Relaxed crystal structures

Li6MgSn (Fm-3m), relaxed in r2SCAN:
{"group": "Fm-3m", "cell": {"a": 8.529}, "sites": [["Sn", "4a", 0, 0, 0], ["Mg", "4b", 0.5, 0.5, 0.5], ["Li", "24d", 0, 0.25, 0.25]]}

Li6PdSn (Fm-3m), relaxed in r2SCAN:
{"group": "Fm-3m", "cell": {"a": 8.089}, "sites": [["Sn", "4a", 0, 0, 0], ["Pd", "4b", 0.5, 0.5, 0.5], ["Li", "24d", 0, 0.25, 0.25]]}

Li4Sn (Fm-3m), relaxed in r2SCAN:
{"group": "Fm-3m", "cell": {"a": 11.257}, "sites": [["Sn", "4a", 0, 0, 0], ["Sn", "8c", 0.25, 0.25, 0.25], ["Li", "48h", 0, 0.1737, 0.1737]]}

Li3Sn (R-3m), relaxed in r2SCAN:
{"group": "R-3m", "cell": {"a": 4.701, "c": 22.51}, "sites": [["Sn", "6c", 0, 0, 0.0688], ["Li", "6c", 0, 0, 0.1981], ["Li", "6c", 0, 0, 0.3164], ["Li", "6c", 0, 0, 0.4352]]}
